Relaxed surfaces of Zr4NbTe4 (I4/m)

Miller indices refer to the conventional cell with roughly a = 10.8 Å, c = 3.9 Å. A slab's termination, or an adsorbate's site, needn't be the most stable one. Unless it was free, the lattice is the bulk crystal's, which may come from another functional.

A (110) slab (1 Nb, 4 Te and 4 Zr atoms), relaxed in RPBE:
9
Lattice="3.9196 0 0 1.9598 7.6461 0 0 0 20.1386" pbc="T T F"
Te 1.96 5.93 7.479
Zr 1.96 0.402 7.999
Te 3.92 2.555 8.301
Zr 3.92 5.176 9.613
Nb 0 0 10.069
Zr 1.96 2.47 10.525
Te 1.96 5.091 11.838
Zr 3.92 7.244 12.14
Te 3.92 1.716 12.66

A (110) slab with O added as an adsorbate (2 Nb, 1 O, 8 Te and 8 Zr atoms), relaxed in RPBE with the first 10 atoms held:
19
Lattice="7.8391 0 0 1.9598 7.6461 0 0 0 20.1386" pbc="T T F"
Te 1.96 5.93 6.229
Te 5.879 5.93 6.229
Zr 1.96 0.402 6.749
Zr 5.879 0.402 6.749
Te 3.92 2.555 7.051
Te 7.839 2.555 7.051
Zr 3.92 5.176 8.363
Zr 7.839 5.176 8.363
Nb 0 0 8.819
Nb 3.92 0 8.819
Zr 2.038 2.332 9.208
Zr 5.788 2.475 9.266
Te 1.99 4.866 10.46
Te 5.855 5.227 10.659
Te 7.817 2.008 11.241
Zr 3.531 7.19 11.315
Zr 8.214 7.174 11.313
Te 3.92 1.453 11.498
O 1.941 6.944 12.552

A (110) slab with O added as an adsorbate (2 Nb, 1 O, 8 Te and 8 Zr atoms), relaxed in RPBE with the first 10 atoms held:
19
Lattice="7.8391 0 0 1.9598 7.6461 0 0 0 20.1386" pbc="T T F"
Te 1.96 5.93 6.229
Te 5.879 5.93 6.229
Zr 1.96 0.402 6.749
Zr 5.879 0.402 6.749
Te 3.92 2.555 7.051
Te 7.839 2.555 7.051
Zr 3.92 5.176 8.363
Zr 7.839 5.176 8.363
Nb 0 0 8.819
Nb 3.92 0 8.819
Zr 1.957 2.462 9.281
Zr 5.884 2.46 9.28
Te 1.945 5.113 10.578
Te 5.893 5.103 10.575
Zr 7.838 7.247 10.929
Te 3.922 1.731 11.396
Te 7.837 1.728 11.401
Zr 3.92 7.145 11.525
O 3.944 6.668 13.233

A (110) slab (2 Nb, 8 Te and 8 Zr atoms), relaxed in RPBE with the first 10 atoms held:
18
Lattice="7.8391 0 0 1.9598 7.6461 0 0 0 20.1386" pbc="T T F"
Te 1.96 5.93 6.229
Te 5.879 5.93 6.229
Zr 1.96 0.402 6.749
Zr 5.879 0.402 6.749
Te 3.92 2.555 7.051
Te 7.839 2.555 7.051
Zr 3.92 5.176 8.363
Zr 7.839 5.176 8.363
Nb 0 0 8.819
Nb 3.92 0 8.819
Zr 1.96 2.476 9.277
Zr 5.884 2.476 9.274
Te 1.962 5.098 10.589
Te 5.881 5.091 10.589
Zr 7.838 7.248 10.889
Zr 3.92 7.251 10.887
Te 3.921 1.722 11.407
Te 7.838 1.717 11.41
